Relaxed surfaces of ZrAl2Ga2C4 (P-3m1)

Miller indices refer to the conventional cell with roughly a = 3.4 Å, c = 22.5 Å. A slab's termination, or an adsorbate's site, needn't be the most stable one. Unless it was free, the lattice is the bulk crystal's, which may come from another functional.

A (0001) slab with NH3 added as an adsorbate (Al12C24Ga12H3NZr6), relaxed in r2SCAN with the first 42 atoms held:
58
Lattice="0 5.7821 0 -5.0074 2.891 0 0 0 35.5946" pbc="T T F"
Ga -3.338 1.927 6.27
Ga 0 1.927 6.27
Ga -1.669 4.818 6.27
C 0 0 6.52
C -1.669 2.891 6.52
C -3.338 5.782 6.52
Al 0 0 8.516
Al -1.669 2.891 8.516
Al -3.338 5.782 8.516
C -3.338 1.927 9.383
C 0 1.927 9.383
C -1.669 4.818 9.383
Zr -1.669 0.964 10.816
Zr -3.338 3.855 10.816
Zr 0 3.855 10.816
C 0 0 12.165
C -1.669 2.891 12.165
C -3.338 5.782 12.165
Zr -3.338 1.927 13.514
Zr 0 1.927 13.514
Zr -1.669 4.818 13.514
C -1.669 0.964 14.946
C -3.338 3.855 14.946
C 0 3.855 14.946
Al 0 0 15.801
Al -1.669 2.891 15.801
Al -3.338 5.782 15.801
C 0 0 17.789
C -1.669 2.891 17.789
C -3.338 5.782 17.789
Ga -1.669 0.964 18.08
Ga -3.338 3.855 18.08
Ga 0 3.855 18.08
Ga 0 0 20.16
Ga -1.669 2.891 20.16
Ga -3.338 5.782 20.16
C -1.669 0.964 20.57
C -3.338 3.855 20.57
C 0 3.855 20.57
Al -1.669 0.964 22.509
Al -3.338 3.855 22.509
Al 0 3.855 22.509
C 0 0 23.512
C -1.669 2.891 23.512
C -3.338 5.782 23.515
Al -4.999 4.824 24.5
Al -1.678 4.824 24.5
Al -3.338 7.699 24.5
C -5.006 4.819 26.459
C -1.671 4.819 26.459
C -3.338 7.708 26.459
Ga 0 0 26.69
Ga -1.669 2.891 26.691
Ga -3.338 5.782 26.844
N -3.335 5.782 29.056
H -3.388 4.828 29.391
H -2.481 6.212 29.388
H -4.133 6.306 29.393

A (0001) slab with NH3 added as an adsorbate (Al12C24Ga12H3NZr6), relaxed in r2SCAN with the first 42 atoms held:
58
Lattice="0 5.7821 0 -5.0074 2.891 0 0 0 35.5946" pbc="T T F"
Ga 0 0 6.373
Ga -1.669 2.891 6.373
Ga -3.338 5.782 6.373
C -3.338 1.927 6.64
C 0 1.927 6.64
C -1.669 4.818 6.64
Al -3.338 1.927 8.599
Al 0 1.927 8.599
Al -1.669 4.818 8.599
C 0 0 9.592
C -1.669 2.891 9.592
C -3.338 5.782 9.592
Al -1.669 0.964 10.586
Al -3.338 3.855 10.586
Al 0 3.855 10.586
C -1.669 0.964 12.525
C -3.338 3.855 12.525
C 0 3.855 12.525
Ga 0 0 12.934
Ga -1.669 2.891 12.934
Ga -3.338 5.782 12.934
Ga -1.669 0.964 15.015
Ga -3.338 3.855 15.015
Ga 0 3.855 15.015
C 0 0 15.305
C -1.669 2.891 15.305
C -3.338 5.782 15.305
Al 0 0 17.294
Al -1.669 2.891 17.294
Al -3.338 5.782 17.294
C -1.669 0.964 18.148
C -3.338 3.855 18.148
C 0 3.855 18.148
Zr -3.338 1.927 19.58
Zr 0 1.927 19.58
Zr -1.669 4.818 19.58
C 0 0 20.93
C -1.669 2.891 20.93
C -3.338 5.782 20.93
Zr -1.669 0.964 22.279
Zr -3.338 3.855 22.279
Zr 0 3.855 22.279
C -3.338 1.927 23.701
C 0 1.927 23.701
C -1.669 4.818 23.695
Al -1.669 2.903 24.572
Al -3.328 5.776 24.573
Al -0.01 5.776 24.572
C -1.669 2.897 26.565
C -3.334 5.78 26.565
C -0.005 5.78 26.565
Ga -3.338 1.928 26.773
Ga 0 1.928 26.774
Ga -1.669 4.819 26.952
N -1.667 4.811 29.175
H -2.461 4.279 29.509
H -0.811 4.383 29.505
H -1.726 5.761 29.52
